Relaxed structures from a DFT study of an adlayer of atomic Si on W(110)

They can include metastable forms and reference structures, such as a clean host or a free molecule. Learned potentials proposed many of the starting structures, and made any amorphous part.

A slab (Si12W64), relaxed in rev-vdW-DF2 with the first 32 atoms held:
76
Lattice="10.9878 0 0 -3.6626 10.3594 0 0 0 22.5" pbc="T T F"
W 0 0 6
W 2.747 0 6
W 5.494 0 6
W 8.241 0 6
W -0.916 2.59 6
W 1.831 2.59 6
W 4.578 2.59 6
W 7.325 2.59 6
W -1.831 5.18 6
W 0.916 5.18 6
W 3.663 5.18 6
W 6.41 5.18 6
W -2.747 7.769 6
W 0 7.769 6
W 2.747 7.769 6
W 5.494 7.769 6
W 0.916 1.295 8.243
W 3.663 1.295 8.243
W 6.41 1.295 8.243
W 9.156 1.295 8.243
W 0 3.885 8.243
W 2.747 3.885 8.243
W 5.494 3.885 8.243
W 8.241 3.885 8.243
W -0.916 6.475 8.243
W 1.831 6.475 8.243
W 4.578 6.475 8.243
W 7.325 6.475 8.243
W -1.831 9.064 8.243
W 0.916 9.064 8.243
W 3.663 9.064 8.243
W 6.41 9.064 8.243
W 5.495 0.001 10.464
W 8.232 0.006 10.494
W 10.985 0.003 10.468
W -0.917 2.591 10.507
W 1.827 2.586 10.468
W 4.572 2.594 10.482
W 7.325 2.589 10.464
W -1.824 5.182 10.472
W 0.924 5.174 10.496
W 3.665 5.185 10.468
W 6.411 5.182 10.482
W -2.744 7.768 10.499
W 0 7.762 10.472
W 2.745 7.77 10.507
W 5.49 7.772 10.468
W -0.917 10.357 10.482
W 0.935 1.248 12.64
W 6.353 1.335 12.627
W 2.732 3.895 12.645
W 8.218 3.904 12.629
W 4.629 6.473 12.64
W 0.89 9.079 12.629
W 6.369 9.093 12.62
W -0.857 6.433 12.666
W 3.643 1.297 12.755
W 9.131 1.308 12.807
W 0.01 3.865 12.776
W 5.485 3.902 12.755
W 1.853 6.471 12.776
W 7.348 6.479 12.766
W -1.828 9.04 12.766
W 3.641 9.084 12.807
Si 5.197 0.083 14.638
Si 2.021 2.527 14.632
Si 7.149 2.842 14.638
Si 3.784 5.022 14.632
Si -1.723 4.957 14.678
Si 0.247 7.741 14.678
Si 5.814 7.704 14.668
Si -3.493 10.079 14.668
Si 7.56 0.481 14.893
Si -0.32 2.131 14.889
Si -2.165 7.358 14.875
Si 3.378 7.361 14.889

A slab (Si12W64), relaxed in rev-vdW-DF2 with the first 32 atoms held:
76
Lattice="10.9878 0 0 -3.6626 10.3594 0 0 0 22.5" pbc="T T F"
W 0 0 6
W 2.747 0 6
W 5.494 0 6
W 8.241 0 6
W -0.916 2.59 6
W 1.831 2.59 6
W 4.578 2.59 6
W 7.325 2.59 6
W -1.831 5.18 6
W 0.916 5.18 6
W 3.663 5.18 6
W 6.41 5.18 6
W -2.747 7.769 6
W 0 7.769 6
W 2.747 7.769 6
W 5.494 7.769 6
W 0.916 1.295 8.243
W 3.663 1.295 8.243
W 6.41 1.295 8.243
W 9.156 1.295 8.243
W 0 3.885 8.243
W 2.747 3.885 8.243
W 5.494 3.885 8.243
W 8.241 3.885 8.243
W -0.916 6.475 8.243
W 1.831 6.475 8.243
W 4.578 6.475 8.243
W 7.325 6.475 8.243
W -1.831 9.064 8.243
W 0.916 9.064 8.243
W 3.663 9.064 8.243
W 6.41 9.064 8.243
W 8.239 7.762 10.449
W 2.749 0.001 10.462
W 5.502 0.001 10.501
W 8.23 0.007 10.475
W 1.831 2.586 10.502
W 4.574 2.586 10.488
W 7.319 2.592 10.515
W 10.068 2.584 10.463
W 0.923 5.173 10.458
W 3.667 5.176 10.501
W 6.417 5.194 10.485
W 9.15 5.183 10.478
W 0.005 7.771 10.487
W 2.754 7.771 10.472
W 5.496 7.78 10.494
W 7.309 10.357 10.474
W 9.202 1.295 12.641
W -0.046 3.918 12.612
W 5.488 3.896 12.65
W 1.83 6.458 12.624
W -1.876 9.083 12.574
W 0.926 1.283 12.747
W 3.683 1.25 12.673
W -0.901 6.475 12.739
W 7.343 6.517 12.68
W 3.646 9.065 12.676
W 6.399 9.081 12.736
W 6.408 1.303 12.8
W 2.739 3.878 12.825
W 8.228 3.894 12.773
W 4.581 6.464 12.754
W 0.902 9.058 12.766
Si 6.561 5.228 14.645
Si 4.66 10.25 14.643
Si 4.677 2.498 14.707
Si -0.633 2.558 14.668
Si 0.978 4.967 14.659
Si -2.433 7.739 14.657
Si 2.932 7.662 14.658
Si -0.864 10.03 14.658
Si 2.243 2.022 14.911
Si 7.926 2.26 14.856
Si 4.204 4.922 14.906
Si 0.532 7.341 14.874

A slab (Si16W64), relaxed in rev-vdW-DF2 with the first 32 atoms held:
80
Lattice="10.9878 0 0 -3.6626 10.3594 0 0 0 22.5" pbc="T T F"
W 0 0 6
W 2.747 0 6
W 5.494 0 6
W 8.241 0 6
W -0.916 2.59 6
W 1.831 2.59 6
W 4.578 2.59 6
W 7.325 2.59 6
W -1.831 5.18 6
W 0.916 5.18 6
W 3.663 5.18 6
W 6.41 5.18 6
W -2.747 7.769 6
W 0 7.769 6
W 2.747 7.769 6
W 5.494 7.769 6
W 0.916 1.295 8.243
W 3.663 1.295 8.243
W 6.41 1.295 8.243
W 9.156 1.295 8.243
W 0 3.885 8.243
W 2.747 3.885 8.243
W 5.494 3.885 8.243
W 8.241 3.885 8.243
W -0.916 6.475 8.243
W 1.831 6.475 8.243
W 4.578 6.475 8.243
W 7.325 6.475 8.243
W -1.831 9.064 8.243
W 0.916 9.064 8.243
W 3.663 9.064 8.243
W 6.41 9.064 8.243
W -0.003 0.011 10.477
W 2.75 0.004 10.474
W 1.826 2.584 10.467
W 4.586 2.601 10.473
W 7.325 2.585 10.473
W 10.059 2.598 10.49
W 0.908 5.182 10.477
W 3.657 5.178 10.473
W 6.415 5.188 10.487
W 9.151 5.183 10.485
W 0.012 7.77 10.478
W 2.759 7.761 10.491
W 5.499 7.766 10.484
W 8.238 7.765 10.494
W 1.827 10.352 10.467
W 4.583 10.353 10.476
W 6.384 1.279 12.647
W 2.741 3.855 12.645
W 0.917 1.302 12.702
W 3.641 1.265 12.735
W 9.146 1.292 12.732
W 0.008 3.912 12.726
W 5.497 3.888 12.72
W 8.208 3.887 12.714
W 4.591 6.444 12.713
W -0.911 6.5 12.677
W 1.831 6.466 12.736
W -1.831 9.065 12.701
W 0.923 9.068 12.702
W 3.686 9.08 12.724
W 6.431 9.079 12.674
W 7.322 6.471 12.777
Si 7.221 2.552 14.736
Si 3.664 5.066 14.735
Si 9 5.185 14.747
Si 5.555 7.627 14.742
Si 4.663 2.705 14.796
Si 9.842 2.688 14.827
Si 2.927 7.584 14.829
Si -0.316 8.12 14.816
Si -3.219 10.17 14.816
Si 6.654 0.006 14.926
Si 1.458 3.685 14.926
Si 0.363 5.838 14.92
Si 8.214 7.719 14.887
Si 5.391 10.063 14.918
Si 4.229 0.001 15.025
Si 2.253 1.394 15.027

A slab (Si16W64), relaxed in rev-vdW-DF2 with the first 32 atoms held:
80
Lattice="10.9878 0 0 -3.6626 10.3594 0 0 0 22.5" pbc="T T F"
W 0 0 6
W 2.747 0 6
W 5.494 0 6
W 8.241 0 6
W -0.916 2.59 6
W 1.831 2.59 6
W 4.578 2.59 6
W 7.325 2.59 6
W -1.831 5.18 6
W 0.916 5.18 6
W 3.663 5.18 6
W 6.41 5.18 6
W -2.747 7.769 6
W 0 7.769 6
W 2.747 7.769 6
W 5.494 7.769 6
W 0.916 1.295 8.243
W 3.663 1.295 8.243
W 6.41 1.295 8.243
W 9.156 1.295 8.243
W 0 3.885 8.243
W 2.747 3.885 8.243
W 5.494 3.885 8.243
W 8.241 3.885 8.243
W -0.916 6.475 8.243
W 1.831 6.475 8.243
W 4.578 6.475 8.243
W 7.325 6.475 8.243
W -1.831 9.064 8.243
W 0.916 9.064 8.243
W 3.663 9.064 8.243
W 6.41 9.064 8.243
W 1.827 2.594 10.475
W 4.573 2.594 10.476
W 7.321 2.594 10.475
W 10.067 2.594 10.476
W -1.83 5.176 10.478
W 0.921 5.176 10.488
W 3.664 5.176 10.478
W 6.415 5.176 10.488
W -0.004 7.774 10.474
W 2.742 7.774 10.476
W 5.49 7.774 10.475
W 8.236 7.774 10.476
W -3.662 10.356 10.478
W -0.91 10.355 10.488
W 1.832 10.356 10.478
W 4.584 10.355 10.488
W 0.932 1.3 12.686
W 3.677 1.315 12.705
W 6.426 1.3 12.685
W 9.17 1.314 12.705
W -0.029 3.878 12.725
W 2.72 3.889 12.72
W 5.464 3.878 12.725
W 8.214 3.889 12.72
W -0.899 6.48 12.685
W 1.845 6.494 12.704
W 4.595 6.479 12.686
W 7.339 6.494 12.704
W -1.861 9.058 12.725
W 0.888 9.069 12.72
W 3.633 9.058 12.725
W 6.383 9.068 12.719
Si 2.369 2.309 14.831
Si 7.863 2.306 14.831
Si -1.648 4.975 14.77
Si 1.058 5.034 14.773
Si 3.845 4.975 14.77
Si 6.55 5.036 14.772
Si 0.537 7.486 14.83
Si 6.031 7.489 14.83
Si -3.485 10.157 14.769
Si -0.778 10.216 14.771
Si 2.013 10.155 14.77
Si 4.719 10.214 14.773
Si -0.197 2.243 14.938
Si 5.298 2.24 14.938
Si -2.027 7.419 14.938
Si 3.466 7.42 14.938

A slab (Si16W64), relaxed in rev-vdW-DF2 with the first 32 atoms held:
80
Lattice="10.9878 0 0 -3.6626 10.3594 0 0 0 22.5" pbc="T T F"
W 0 0 6
W 2.747 0 6
W 5.494 0 6
W 8.241 0 6
W -0.916 2.59 6
W 1.831 2.59 6
W 4.578 2.59 6
W 7.325 2.59 6
W -1.831 5.18 6
W 0.916 5.18 6
W 3.663 5.18 6
W 6.41 5.18 6
W -2.747 7.769 6
W 0 7.769 6
W 2.747 7.769 6
W 5.494 7.769 6
W 0.916 1.295 8.243
W 3.663 1.295 8.243
W 6.41 1.295 8.243
W 9.156 1.295 8.243
W 0 3.885 8.243
W 2.747 3.885 8.243
W 5.494 3.885 8.243
W 8.241 3.885 8.243
W -0.916 6.475 8.243
W 1.831 6.475 8.243
W 4.578 6.475 8.243
W 7.325 6.475 8.243
W -1.831 9.064 8.243
W 0.916 9.064 8.243
W 3.663 9.064 8.243
W 6.41 9.064 8.243
W 2.745 0.001 10.47
W 5.491 0.002 10.489
W 8.239 0.002 10.47
W 10.985 0.002 10.489
W 1.828 2.592 10.489
W 4.576 2.591 10.47
W 7.322 2.592 10.489
W 10.07 2.592 10.47
W 0.914 5.181 10.47
W 3.659 5.182 10.489
W 6.408 5.181 10.47
W 9.153 5.182 10.489
W -0.003 7.772 10.489
W 2.745 7.771 10.47
W 5.491 7.772 10.489
W 8.239 7.771 10.47
W 0.91 1.299 12.745
W 3.655 1.302 12.671
W 6.404 1.299 12.745
W 9.149 1.303 12.671
W -0.009 3.89 12.671
W 2.74 3.89 12.746
W 5.484 3.89 12.671
W 8.234 3.89 12.747
W -0.921 6.479 12.745
W 1.823 6.482 12.671
W 4.573 6.478 12.744
W 7.317 6.482 12.671
W -1.841 9.07 12.671
W 0.909 9.069 12.746
W 3.653 9.07 12.671
W 6.403 9.07 12.747
Si 4.897 2.365 14.749
Si 1.216 4.968 14.745
Si 6.709 4.968 14.744
Si -2.429 7.544 14.749
Si 3.064 7.543 14.748
Si -0.618 10.149 14.744
Si 4.875 10.15 14.744
Si -0.596 2.365 14.75
Si 2.331 2.244 14.902
Si 7.822 2.245 14.901
Si -1.336 4.824 14.902
Si 4.156 4.825 14.902
Si 0.499 7.424 14.901
Si 5.992 7.424 14.901
Si -3.17 10.003 14.902
Si 2.324 10.002 14.903

A slab (Si16W64), relaxed in rev-vdW-DF2 with the first 32 atoms held:
80
Lattice="10.9878 0 0 -3.6626 10.3594 0 0 0 22.5" pbc="T T F"
W 0 0 6
W 2.747 0 6
W 5.494 0 6
W 8.241 0 6
W -0.916 2.59 6
W 1.831 2.59 6
W 4.578 2.59 6
W 7.325 2.59 6
W -1.831 5.18 6
W 0.916 5.18 6
W 3.663 5.18 6
W 6.41 5.18 6
W -2.747 7.769 6
W 0 7.769 6
W 2.747 7.769 6
W 5.494 7.769 6
W 0.916 1.295 8.243
W 3.663 1.295 8.243
W 6.41 1.295 8.243
W 9.156 1.295 8.243
W 0 3.885 8.243
W 2.747 3.885 8.243
W 5.494 3.885 8.243
W 8.241 3.885 8.243
W -0.916 6.475 8.243
W 1.831 6.475 8.243
W 4.578 6.475 8.243
W 7.325 6.475 8.243
W -1.831 9.064 8.243
W 0.916 9.064 8.243
W 3.663 9.064 8.243
W 6.41 9.064 8.243
W 7.324 10.355 10.449
W 2.752 0.008 10.462
W 5.499 0.007 10.471
W 8.239 0.006 10.47
W -0.921 2.603 10.488
W 1.829 2.597 10.47
W 4.571 2.583 10.496
W 7.323 2.586 10.478
W -1.832 5.191 10.482
W 0.903 5.183 10.502
W 3.652 5.18 10.488
W 6.392 5.173 10.488
W -2.734 7.757 10.473
W 0.011 7.773 10.487
W 2.756 7.751 10.486
W 5.507 7.765 10.479
W 0.899 1.284 12.608
W 6.396 1.272 12.73
W 9.142 1.282 12.729
W 2.697 3.885 12.718
W 5.491 3.89 12.705
W 8.217 3.88 12.676
W -0.901 6.481 12.745
W 4.601 6.492 12.724
W 7.327 6.471 12.725
W -1.806 9.094 12.695
W 0.93 9.068 12.653
W 3.687 9.055 12.697
W 6.443 9.089 12.666
W 3.675 1.296 12.763
W -0.037 3.888 12.758
W 1.838 6.474 12.75
Si 1.18 2.657 14.727
Si 7.032 2.808 14.769
Si 3.697 5.233 14.751
Si 6.301 5.205 14.85
Si 9.065 5.281 14.766
Si 0.364 7.523 14.779
Si 2.924 7.613 14.846
Si -2.642 7.736 14.782
Si 5.785 7.706 14.804
Si 9.538 2.817 14.908
Si -0.294 9.852 14.87
Si 5.773 10.268 14.926
Si -2.686 10.357 14.889
Si 3.492 2.913 15.032
Si 3.352 10.049 15.016
Si 5.113 1.172 15.057

A slab (Si19W64), relaxed in rev-vdW-DF2 with the first 32 atoms held:
83
Lattice="10.9878 0 0 -3.6626 10.3594 0 0 0 22.5" pbc="T T F"
W 0 0 6
W 2.747 0 6
W 5.494 0 6
W 8.241 0 6
W -0.916 2.59 6
W 1.831 2.59 6
W 4.578 2.59 6
W 7.325 2.59 6
W -1.831 5.18 6
W 0.916 5.18 6
W 3.663 5.18 6
W 6.41 5.18 6
W -2.747 7.769 6
W 0 7.769 6
W 2.747 7.769 6
W 5.494 7.769 6
W 0.916 1.295 8.243
W 3.663 1.295 8.243
W 6.41 1.295 8.243
W 9.156 1.295 8.243
W 0 3.885 8.243
W 2.747 3.885 8.243
W 5.494 3.885 8.243
W 8.241 3.885 8.243
W -0.916 6.475 8.243
W 1.831 6.475 8.243
W 4.578 6.475 8.243
W 7.325 6.475 8.243
W -1.831 9.064 8.243
W 0.916 9.064 8.243
W 3.663 9.064 8.243
W 6.41 9.064 8.243
W 5.482 7.778 10.447
W 0.006 0.008 10.456
W 8.23 0.007 10.488
W -0.917 2.608 10.489
W 1.825 2.594 10.466
W 4.585 2.583 10.483
W 7.309 2.579 10.512
W 0.898 5.175 10.489
W 3.657 5.172 10.456
W 6.402 5.176 10.453
W 9.148 5.186 10.479
W -2.746 7.778 10.453
W 0.005 7.788 10.512
W 2.737 7.778 10.488
W -0.907 10.355 10.483
W 1.835 10.357 10.542
W 7.275 6.51 12.63
W 0.907 1.331 12.664
W 3.669 1.29 12.69
W 9.166 1.288 12.667
W 2.71 3.881 12.665
W 5.469 3.913 12.699
W 8.198 3.922 12.724
W -0.965 6.502 12.724
W 1.841 6.468 12.667
W 4.571 6.468 12.68
W -1.866 9.078 12.698
W 3.67 9.059 12.702
W 6.414 9.074 12.68
W -0.057 3.925 12.754
W 6.401 1.319 12.875
W 0.89 9.065 12.874
Si -0.279 2.086 14.8
Si 2.407 2.183 14.828
Si 8.201 2.288 14.764
Si 4.816 2.488 14.763
Si 1.602 4.748 14.8
Si 4.103 4.849 14.803
Si -1.649 5.049 14.839
Si 6.786 5.024 14.782
Si 0.577 7.045 14.765
Si 3.381 7.313 14.828
Si 5.976 7.429 14.784
Si -2.474 7.465 14.783
Si 5.219 9.915 14.827
Si -3.205 10.054 14.803
Si -0.74 10.169 14.763
Si 2.638 9.789 14.928
Si 6.484 1.484 16.141
Si 0.762 8.931 16.141
Si -0.074 3.936 16.323

A slab (Si19W64), relaxed in rev-vdW-DF2 with the first 32 atoms held:
83
Lattice="10.9878 0 0 -3.6626 10.3594 0 0 0 22.5" pbc="T T F"
W 0 0 6
W 2.747 0 6
W 5.494 0 6
W 8.241 0 6
W -0.916 2.59 6
W 1.831 2.59 6
W 4.578 2.59 6
W 7.325 2.59 6
W -1.831 5.18 6
W 0.916 5.18 6
W 3.663 5.18 6
W 6.41 5.18 6
W -2.747 7.769 6
W 0 7.769 6
W 2.747 7.769 6
W 5.494 7.769 6
W 0.916 1.295 8.243
W 3.663 1.295 8.243
W 6.41 1.295 8.243
W 9.156 1.295 8.243
W 0 3.885 8.243
W 2.747 3.885 8.243
W 5.494 3.885 8.243
W 8.241 3.885 8.243
W -0.916 6.475 8.243
W 1.831 6.475 8.243
W 4.578 6.475 8.243
W 7.325 6.475 8.243
W -1.831 9.064 8.243
W 0.916 9.064 8.243
W 3.663 9.064 8.243
W 6.41 9.064 8.243
W 6.407 5.181 10.448
W 2.748 -0.001 10.47
W 8.249 0.023 10.501
W 10.98 0.013 10.482
W 1.817 2.593 10.482
W 4.576 2.59 10.461
W 7.326 2.587 10.491
W 10.067 2.593 10.541
W -1.828 5.18 10.491
W 0.896 5.165 10.501
W 3.655 5.175 10.451
W -2.747 7.772 10.461
W 0.01 7.783 10.495
W 2.739 7.775 10.471
W 5.496 7.778 10.451
W 1.822 10.346 10.495
W 0.893 1.311 12.677
W 3.658 1.292 12.683
W 6.36 1.318 12.707
W 2.742 3.868 12.684
W 5.465 3.926 12.658
W 8.21 3.907 12.723
W -0.954 6.514 12.708
W 1.839 6.464 12.667
W 4.565 6.484 12.672
W 7.276 6.488 12.658
W -1.83 9.07 12.683
W 3.675 9.06 12.667
W 6.424 9.075 12.684
W 9.104 1.323 12.839
W -0.044 3.924 12.839
W 0.924 9.059 12.828
Si 2.397 2.189 14.821
Si 4.938 2.424 14.756
Si 7.439 2.377 14.813
Si 1.798 4.858 14.822
Si 4.283 4.861 14.806
Si -1.593 5.144 14.813
Si 0.57 7.147 14.776
Si 6.001 7.291 14.806
Si 3.286 7.389 14.784
Si -2.471 7.486 14.756
Si 5.176 9.635 14.821
Si -3.096 9.959 14.822
Si 2.608 10.029 14.776
Si -0.65 10.172 14.759
Si -0.183 2.072 14.868
Si 6.952 4.796 14.898
Si 8.998 1.181 16.2
Si 0.055 4.072 16.2
Si 0.929 9.055 16.203

A slab (Si19W64), relaxed in rev-vdW-DF2 with the first 32 atoms held:
83
Lattice="10.9878 0 0 -3.6626 10.3594 0 0 0 22.5" pbc="T T F"
W 0 0 6
W 2.747 0 6
W 5.494 0 6
W 8.241 0 6
W -0.916 2.59 6
W 1.831 2.59 6
W 4.578 2.59 6
W 7.325 2.59 6
W -1.831 5.18 6
W 0.916 5.18 6
W 3.663 5.18 6
W 6.41 5.18 6
W -2.747 7.769 6
W 0 7.769 6
W 2.747 7.769 6
W 5.494 7.769 6
W 0.916 1.295 8.243
W 3.663 1.295 8.243
W 6.41 1.295 8.243
W 9.156 1.295 8.243
W 0 3.885 8.243
W 2.747 3.885 8.243
W 5.494 3.885 8.243
W 8.241 3.885 8.243
W -0.916 6.475 8.243
W 1.831 6.475 8.243
W 4.578 6.475 8.243
W 7.325 6.475 8.243
W -1.831 9.064 8.243
W 0.916 9.064 8.243
W 3.663 9.064 8.243
W 6.41 9.064 8.243
W 2.75 0.005 10.483
W 1.835 2.59 10.464
W 4.572 2.599 10.482
W 7.322 2.585 10.468
W 10.07 2.583 10.469
W 0.919 5.186 10.461
W 3.659 5.179 10.485
W 6.403 5.173 10.486
W 9.148 5.196 10.461
W -0.007 7.78 10.496
W 2.742 7.779 10.484
W 5.5 7.769 10.498
W 8.227 7.778 10.495
W 7.318 10.349 10.487
W 1.825 10.356 10.484
W 4.597 10.357 10.489
W 8.24 3.896 12.637
W 0.894 1.298 12.656
W 3.648 1.32 12.722
W 6.407 1.283 12.662
W 0.001 3.9 12.654
W 2.736 3.922 12.738
W -0.947 6.435 12.697
W 1.81 6.499 12.691
W 4.586 6.476 12.695
W -1.8 9.067 12.719
W 0.902 9.109 12.748
W 3.659 9.064 12.68
W 9.143 1.327 12.753
W 5.465 3.871 12.771
W 7.29 6.458 12.755
W 6.424 9.086 12.776
Si -0.3 2.397 14.748
Si 7.599 2.578 14.691
Si 0.066 7.585 14.703
Si 2.13 2.256 14.795
Si 3.161 7.45 14.754
Si -2.632 7.673 14.818
Si 5.061 10.084 14.835
Si -0.588 10.306 14.835
Si 5.249 1.871 14.874
Si -0.295 5.036 14.938
Si 8.251 5.125 14.934
Si 5.903 5.359 14.937
Si 5.621 7.689 14.902
Si 2.568 9.888 14.861
Si -3.061 10.118 14.864
Si 2.103 5.331 14.997
Si 4.022 3.92 15.103
Si 9.091 1.561 16.356
Si 0.85 9.116 16.402

A slab (Si19W64), relaxed in rev-vdW-DF2 with the first 32 atoms held:
83
Lattice="10.9878 0 0 -3.6626 10.3594 0 0 0 22.5" pbc="T T F"
W 0 0 6
W 2.747 0 6
W 5.494 0 6
W 8.241 0 6
W -0.916 2.59 6
W 1.831 2.59 6
W 4.578 2.59 6
W 7.325 2.59 6
W -1.831 5.18 6
W 0.916 5.18 6
W 3.663 5.18 6
W 6.41 5.18 6
W -2.747 7.769 6
W 0 7.769 6
W 2.747 7.769 6
W 5.494 7.769 6
W 0.916 1.295 8.243
W 3.663 1.295 8.243
W 6.41 1.295 8.243
W 9.156 1.295 8.243
W 0 3.885 8.243
W 2.747 3.885 8.243
W 5.494 3.885 8.243
W 8.241 3.885 8.243
W -0.916 6.475 8.243
W 1.831 6.475 8.243
W 4.578 6.475 8.243
W 7.325 6.475 8.243
W -1.831 9.064 8.243
W 0.916 9.064 8.243
W 3.663 9.064 8.243
W 6.41 9.064 8.243
W 5.476 0.011 10.468
W 8.244 0.013 10.505
W 10.977 0.002 10.496
W 1.825 2.578 10.475
W 4.569 2.603 10.461
W 7.335 2.598 10.478
W 10.058 2.572 10.497
W -1.826 5.195 10.513
W 0.915 5.172 10.471
W 3.654 5.188 10.456
W 6.418 5.192 10.482
W -0.002 7.755 10.492
W 2.744 7.789 10.453
W 5.501 7.777 10.474
W 8.231 7.758 10.499
W -0.92 10.353 10.477
W 0.931 1.246 12.723
W 3.657 1.337 12.703
W 6.377 1.339 12.681
W 0.006 3.838 12.668
W 2.731 3.893 12.715
W 5.445 3.922 12.658
W 8.206 3.916 12.715
W 1.856 6.522 12.663
W 4.553 6.5 12.667
W -1.831 9.015 12.691
W 0.888 9.097 12.737
W 3.609 9.104 12.67
W 6.367 9.085 12.708
W 9.127 1.319 12.826
W -0.895 6.441 12.762
W 7.3 6.496 12.773
Si 1.176 5.06 14.631
Si -0.666 10.241 14.745
Si 7.555 2.478 14.804
Si -1.287 4.513 14.8
Si 4.162 4.649 14.803
Si 6.744 4.796 14.776
Si -2.218 7.457 14.784
Si 5.743 7.636 14.799
Si -3.126 9.866 14.85
Si 4.886 9.9 14.792
Si 2.289 10.04 14.801
Si 5.14 2.079 14.912
Si -0.137 2.18 14.858
Si 2.362 2.361 14.855
Si 3.406 6.99 14.921
Si 1.059 7.652 14.895
Si 9.096 1.342 16.271
Si -0.513 6.32 16.286
Si 7.185 6.535 16.385

A slab (Si20W64), relaxed in rev-vdW-DF2 with the first 32 atoms held:
84
Lattice="10.9878 0 0 -3.6626 10.3594 0 0 0 22.5" pbc="T T F"
W 0 0 6
W 2.747 0 6
W 5.494 0 6
W 8.241 0 6
W -0.916 2.59 6
W 1.831 2.59 6
W 4.578 2.59 6
W 7.325 2.59 6
W -1.831 5.18 6
W 0.916 5.18 6
W 3.663 5.18 6
W 6.41 5.18 6
W -2.747 7.769 6
W 0 7.769 6
W 2.747 7.769 6
W 5.494 7.769 6
W 0.916 1.295 8.243
W 3.663 1.295 8.243
W 6.41 1.295 8.243
W 9.156 1.295 8.243
W 0 3.885 8.243
W 2.747 3.885 8.243
W 5.494 3.885 8.243
W 8.241 3.885 8.243
W -0.916 6.475 8.243
W 1.831 6.475 8.243
W 4.578 6.475 8.243
W 7.325 6.475 8.243
W -1.831 9.064 8.243
W 0.916 9.064 8.243
W 3.663 9.064 8.243
W 6.41 9.064 8.243
W -0.005 0.014 10.47
W 2.749 0 10.475
W 8.24 0.011 10.504
W 1.819 2.593 10.472
W 4.576 2.587 10.47
W 7.32 2.588 10.492
W 10.066 2.598 10.519
W -1.833 5.186 10.478
W 0.899 5.171 10.498
W 3.659 5.172 10.459
W 6.403 5.176 10.458
W -2.749 7.775 10.458
W 0.008 7.784 10.497
W 2.743 7.775 10.485
W 5.485 7.778 10.458
W 1.826 10.342 10.501
W 0.892 1.326 12.674
W 3.648 1.289 12.688
W 6.366 1.308 12.7
W 2.733 3.864 12.674
W 5.467 3.905 12.7
W 8.226 3.932 12.71
W -0.953 6.516 12.703
W 1.849 6.467 12.678
W 4.569 6.469 12.691
W 7.277 6.496 12.658
W -1.846 9.077 12.691
W 3.664 9.075 12.725
W 6.431 9.075 12.679
W 9.124 1.31 12.763
W -0.044 3.925 12.794
W 0.9 9.066 12.828
Si 7.616 2.41 14.662
Si 0.551 7.136 14.747
Si 2.389 2.164 14.825
Si 4.901 2.38 14.765
Si 1.712 4.825 14.792
Si 4.191 4.793 14.811
Si -1.563 5.154 14.826
Si 6.001 7.328 14.803
Si -2.461 7.502 14.77
Si 5.205 9.686 14.796
Si -3.146 10.033 14.796
Si -0.687 10.139 14.786
Si -0.216 2.112 14.869
Si 6.964 4.9 14.879
Si 3.368 7.298 14.862
Si 2.542 9.962 14.861
Si 0.804 8.954 16.238
Si 9.003 1.095 16.349
Si 0.03 4.067 16.278
Si 6.405 1.409 16.523

A slab (Si20W64), relaxed in rev-vdW-DF2 with the first 32 atoms held:
84
Lattice="10.9878 0 0 -3.6626 10.3594 0 0 0 22.5" pbc="T T F"
W 0 0 6
W 2.747 0 6
W 5.494 0 6
W 8.241 0 6
W -0.916 2.59 6
W 1.831 2.59 6
W 4.578 2.59 6
W 7.325 2.59 6
W -1.831 5.18 6
W 0.916 5.18 6
W 3.663 5.18 6
W 6.41 5.18 6
W -2.747 7.769 6
W 0 7.769 6
W 2.747 7.769 6
W 5.494 7.769 6
W 0.916 1.295 8.243
W 3.663 1.295 8.243
W 6.41 1.295 8.243
W 9.156 1.295 8.243
W 0 3.885 8.243
W 2.747 3.885 8.243
W 5.494 3.885 8.243
W 8.241 3.885 8.243
W -0.916 6.475 8.243
W 1.831 6.475 8.243
W 4.578 6.475 8.243
W 7.325 6.475 8.243
W -1.831 9.064 8.243
W 0.916 9.064 8.243
W 3.663 9.064 8.243
W 6.41 9.064 8.243
W 1.83 2.605 10.488
W 4.571 2.599 10.478
W 7.324 2.605 10.488
W 10.065 2.599 10.478
W 0.916 5.175 10.476
W 3.652 5.17 10.483
W 6.41 5.175 10.476
W 9.146 5.17 10.482
W -2.748 7.785 10.488
W -0.007 7.779 10.478
W 2.746 7.785 10.488
W 5.487 7.779 10.478
W -0.926 10.35 10.482
W 4.568 10.35 10.483
W 1.831 10.355 10.476
W 7.325 10.355 10.476
W 3.645 1.318 12.648
W 9.139 1.318 12.649
W -0.934 6.497 12.648
W 4.56 6.497 12.648
W 0.895 1.303 12.69
W 6.389 1.304 12.69
W -0.022 3.899 12.712
W 5.472 3.9 12.712
W 1.811 6.483 12.69
W 7.305 6.483 12.69
W 0.894 9.079 12.712
W 6.388 9.079 12.712
W 2.716 3.905 12.792
W 8.21 3.905 12.792
W -1.862 9.084 12.792
W 3.632 9.084 12.793
Si 2.429 2.052 14.778
Si 7.922 2.052 14.778
Si -0.401 2.211 14.778
Si 5.092 2.212 14.778
Si -1.2 4.903 14.834
Si 4.295 4.904 14.835
Si 1.212 4.996 14.815
Si 6.708 4.996 14.815
Si -2.15 7.231 14.778
Si 3.344 7.231 14.778
Si 0.513 7.391 14.778
Si 6.007 7.392 14.777
Si -0.283 10.084 14.835
Si 5.212 10.083 14.835
Si -3.364 10.175 14.815
Si 2.129 10.175 14.815
Si 2.706 3.875 16.335
Si 8.2 3.873 16.336
Si -1.87 9.053 16.335
Si 3.622 9.053 16.335
